Relaxed point defects in SmPdCu4 (R3m)

Each is one defect in a periodic cell, named by the atoms that it adds and removes. Nearby atoms may have rearranged, and its site needn't be the most stable one. Unless it was free, the lattice is the bulk crystal's, which may come from another functional.

One interstitial H atom (Cu8HPd2Sm2), relaxed in r2SCAN with the lattice free:
13
Lattice="4.9245 0 0 -7.3868 -4.3032 -0.0073 17.2358 10.0262 -8.7502" pbc="T T T"
Pd 14.734 8.526 -8.304
Cu 12.272 7.111 -7.335
Cu 7.348 2.825 -6.166
Cu 8.58 4.976 -6.186
Cu 11.04 4.976 -6.186
Sm 9.81 2.848 -4.393
H 7.348 3.205 -4.416
Pd 2.423 1.369 -3.904
Cu 4.885 -0.023 -2.982
Cu -3.725 -2.252 -1.752
Cu -1.277 -2.252 -1.752
Cu 2.423 -0.072 -1.777
Sm -0.039 -0.07 -0.02
